Relaxed structures from a DFT study of an adatom of Pt on free-standing monolayer h-BN

They can include metastable forms and reference structures, such as a clean host or a free molecule. Learned potentials proposed many of the starting structures, and made any amorphous part.

A slab (B81N81Pt), relaxed in rev-vdW-DF2:
163
Lattice="22.5838 0 0 -11.2919 19.5581 0 0 0 16" pbc="T T F"
B 5.022 0.001 0.036
B 7.529 0 0.043
B 10.037 0 0.048
B 12.545 0 0.037
B 15.052 0.001 0.03
N 5.021 1.449 0.043
N 12.545 1.449 0.045
N 15.054 1.449 0.035
B 13.8 2.174 0.042
B 16.308 2.175 0.045
N -1.255 3.625 0.045
N 1.257 3.627 0.042
N 3.766 3.623 0.046
N 13.8 3.623 0.05
N 16.309 3.623 0.038
N 18.818 3.627 0.038
B -2.51 4.349 0.036
B 0.001 4.349 0.039
B 2.512 4.349 0.042
B 15.055 4.347 0.044
B 17.563 4.349 0.034
N -2.51 5.797 0.029
N 0 5.797 0.033
N 2.51 5.797 0.043
N 15.055 5.796 0.049
N 17.564 5.797 0.034
B -3.765 6.521 0.035
B -1.255 6.521 0.034
B 1.255 6.521 0.041
B 16.309 6.521 0.044
N -3.764 7.969 0.044
N -1.255 7.969 0.044
N 1.255 7.969 0.049
N 16.31 7.969 0.048
B -5.019 8.693 0.048
B -2.509 8.693 0.048
B 0 8.693 0.05
N 5.018 10.141 0.048
N 7.528 10.14 0.045
N 10.037 10.14 0.045
N 12.547 10.14 0.043
N 15.056 10.141 0.045
B -6.273 10.865 0.044
B 3.764 10.865 0.046
B 6.273 10.864 0.04
B 8.782 10.864 0.04
B 11.292 10.864 0.04
B 13.802 10.864 0.038
N -6.272 12.314 0.037
N 1.254 12.314 0.049
N 3.763 12.314 0.036
N 6.272 12.312 0.028
N 8.782 12.312 0.035
N 11.292 12.312 0.035
N 13.803 12.312 0.028
B -7.527 13.037 0.028
B -5.018 13.038 0.04
B 2.509 13.038 0.038
B 5.018 13.037 0.027
B 7.527 13.035 0.032
B 10.037 13.036 0.046
B 12.548 13.035 0.033
N -7.526 14.486 0.024
N -5.018 14.487 0.033
N -2.509 14.487 0.048
N 0 14.487 0.045
N 2.508 14.487 0.029
N 5.017 14.486 0.02
N 7.525 14.483 0.04
N 12.55 14.483 0.042
B -8.781 15.209 0.037
B -6.272 15.211 0.026
B -3.763 15.212 0.039
B -1.255 15.212 0.046
B 1.254 15.212 0.035
B 3.762 15.211 0.021
B 6.271 15.209 0.034
N -6.271 16.66 0.024
N -3.763 16.66 0.035
N -1.255 16.66 0.043
N 1.254 16.66 0.031
N 3.762 16.66 0.019
N 6.27 16.659 0.046
B -7.525 17.385 0.037
B -5.017 17.385 0.029
B -2.509 17.385 0.041
B -0.001 17.385 0.038
B 2.508 17.385 0.024
B 5.016 17.385 0.032
N -7.523 18.833 0.041
N -5.016 18.834 0.032
N -2.509 18.834 0.045
N -0.001 18.834 0.041
N 2.507 18.834 0.026
N 5.013 18.833 0.036
B 2.517 0.001 0.077
B 17.557 0.001 0.074
N 7.529 1.449 0.051
N 10.037 1.449 0.057
N 0.005 1.461 0.122
N 2.512 1.451 0.07
N 17.562 1.451 0.067
N 20.07 1.461 0.121
B -1.255 2.179 0.098
B 1.259 2.18 0.076
B 3.766 2.175 0.051
B 6.275 2.174 0.05
B 8.783 2.174 0.06
B 11.291 2.174 0.056
B 18.815 2.18 0.073
N 6.274 3.623 0.058
N 8.783 3.622 0.068
N 11.292 3.622 0.065
B 5.02 4.347 0.054
B 7.529 4.347 0.066
B 10.037 4.346 0.068
B 12.546 4.347 0.06
N 5.019 5.796 0.059
N 7.528 5.795 0.069
N 10.037 5.795 0.069
N 12.546 5.795 0.064
B 3.765 6.521 0.053
B 6.274 6.52 0.064
B 8.783 6.519 0.068
B 11.292 6.519 0.066
B 13.801 6.52 0.057
N 3.764 7.969 0.057
N 6.273 7.968 0.062
N 8.783 7.968 0.064
N 11.292 7.968 0.062
N 13.801 7.968 0.056
B 2.509 8.693 0.054
B 5.019 8.692 0.057
B 7.528 8.692 0.058
B 10.037 8.692 0.057
B 12.546 8.692 0.054
B 15.056 8.692 0.05
N -5.018 10.141 0.051
N -2.509 10.142 0.054
N 0 10.142 0.055
N 2.509 10.141 0.054
B -3.764 10.866 0.053
B -1.255 10.866 0.055
B 1.254 10.866 0.053
N -3.764 12.314 0.051
N -1.255 12.314 0.054
B -2.509 13.039 0.051
B 0 13.039 0.05
N 10.037 14.484 0.074
B 8.779 15.205 0.079
B 11.295 15.205 0.08
N -8.78 16.659 0.05
N 8.775 16.65 0.127
N 11.3 16.65 0.129
B -10.032 17.382 0.104
B 7.523 17.382 0.101
N -10.024 18.832 0.126
N 7.515 18.832 0.123
B 0.033 0.019 0.246
B 20.041 0.019 0.245
B 10.037 17.347 0.248
N 10.037 18.834 0.231
Pt 10.037 18.838 2.237

A slab (B81N81Pt, charge -1, net moment 1 μB), relaxed in rev-vdW-DF2:
163
Lattice="22.5838 0 0 -11.2919 19.5581 0 0 0 16" pbc="T T F"
N 10.037 18.834 6.909
B -1.255 2.174 7.144
N -1.255 3.632 7.128
N 1.255 3.628 7.15
B -2.508 4.347 7.144
B -0.001 4.347 7.142
N 0 5.801 7.149
B -8.782 15.213 7.146
B 6.272 15.213 7.146
N -8.774 16.656 7.13
N 6.265 16.656 7.131
B -10.037 17.385 7.145
B -7.528 17.384 7.143
B 5.019 17.384 7.145
B 7.527 17.385 7.148
B 7.527 -0.001 7.184
B 10.037 -0.001 7.193
B 12.548 -0.001 7.186
N 2.511 1.45 7.17
N 5.02 1.448 7.178
N 7.528 1.448 7.194
N 10.037 1.448 7.203
N 12.546 1.448 7.197
N 15.055 1.448 7.183
N 17.564 1.45 7.175
N 0.002 1.464 7.153
N 20.073 1.464 7.155
B 1.246 2.17 7.16
B 3.756 2.169 7.177
B 6.269 2.171 7.192
B 8.781 2.172 7.205
B 11.293 2.172 7.207
B 13.805 2.171 7.196
B 16.318 2.169 7.182
B 18.829 2.171 7.164
N 3.764 3.623 7.178
N 6.273 3.622 7.2
N 8.783 3.622 7.214
N 11.292 3.622 7.216
N 13.801 3.622 7.205
N 16.311 3.623 7.184
N 18.819 3.628 7.155
B 2.505 4.345 7.166
B 5.015 4.344 7.191
B 7.526 4.345 7.211
B 10.037 4.346 7.219
B 12.549 4.345 7.214
B 15.06 4.344 7.198
B 17.569 4.345 7.172
N -2.51 5.801 7.152
N 2.509 5.798 7.169
N 5.018 5.796 7.194
N 7.528 5.795 7.214
N 10.037 5.795 7.223
N 12.547 5.795 7.218
N 15.056 5.796 7.201
N 17.565 5.798 7.175
B -3.763 6.52 7.167
B -1.255 6.52 7.154
B 1.254 6.52 7.163
B 3.762 6.519 7.183
B 6.272 6.519 7.205
B 8.782 6.52 7.219
B 11.293 6.52 7.221
B 13.803 6.519 7.21
B 16.312 6.519 7.19
N -3.764 7.971 7.174
N -1.255 7.972 7.164
N 1.255 7.971 7.169
N 3.764 7.969 7.184
N 6.273 7.968 7.202
N 8.782 7.968 7.216
N 11.292 7.968 7.218
N 13.802 7.968 7.208
N 16.311 7.969 7.192
B -5.018 8.693 7.184
B -2.509 8.693 7.172
B 0 8.693 7.169
B 2.509 8.693 7.178
B 5.018 8.693 7.192
B 7.527 8.694 7.206
B 10.037 8.695 7.214
B 12.547 8.694 7.21
B 15.057 8.693 7.199
N -5.018 10.142 7.184
N -2.509 10.143 7.177
N 0 10.143 7.174
N 2.508 10.142 7.178
N 5.017 10.141 7.186
N 7.527 10.141 7.197
N 10.037 10.142 7.205
N 12.547 10.141 7.201
N 15.057 10.141 7.192
B -6.272 10.866 7.184
B -3.763 10.866 7.18
B -1.255 10.866 7.176
B 1.254 10.866 7.176
B 3.763 10.866 7.178
B 6.273 10.867 7.186
B 8.782 10.87 7.196
B 11.292 10.87 7.198
B 13.802 10.867 7.191
N -6.271 12.313 7.175
N -3.762 12.314 7.177
N -1.255 12.314 7.177
N 1.253 12.314 7.174
N 3.761 12.313 7.17
N 6.27 12.313 7.172
N 8.782 12.314 7.184
N 11.293 12.314 7.185
N 13.804 12.313 7.176
B -7.527 13.039 7.168
B -5.018 13.039 7.173
B -2.509 13.039 7.177
B 0 13.039 7.175
B 2.509 13.039 7.169
B 5.018 13.039 7.165
B 7.527 13.043 7.171
B 10.037 13.047 7.183
B 12.547 13.043 7.173
N -7.523 14.484 7.153
N -5.015 14.486 7.165
N -2.508 14.486 7.175
N -0.001 14.486 7.174
N 2.506 14.486 7.163
N 5.014 14.484 7.151
N 7.523 14.484 7.155
N 10.037 14.486 7.176
N 12.552 14.484 7.156
B -6.272 15.211 7.156
B -3.763 15.211 7.17
B -1.255 15.211 7.176
B 1.254 15.211 7.169
B 3.763 15.211 7.154
B 8.781 15.221 7.166
B 11.294 15.221 7.166
N -6.268 16.658 7.151
N -3.761 16.659 7.17
N -1.255 16.659 7.178
N 1.252 16.659 7.17
N 3.759 16.658 7.151
N 8.771 16.651 7.158
N 11.304 16.651 7.157
B -5.019 17.384 7.164
B -2.509 17.384 7.179
B 0 17.384 7.179
B 2.509 17.384 7.165
B 10.037 17.397 7.25
N -10.023 18.828 7.154
N -7.522 18.831 7.151
N -5.016 18.832 7.17
N -2.508 18.833 7.185
N -0.001 18.833 7.186
N 2.506 18.832 7.172
N 5.013 18.831 7.155
N 7.514 18.828 7.157
B -8.789 19.552 7.161
B -6.276 19.555 7.167
B 3.767 19.555 7.171
B 6.28 19.552 7.165
B 8.793 19.552 7.249
B 11.282 19.552 7.246
Pt 10.039 18.835 9.091
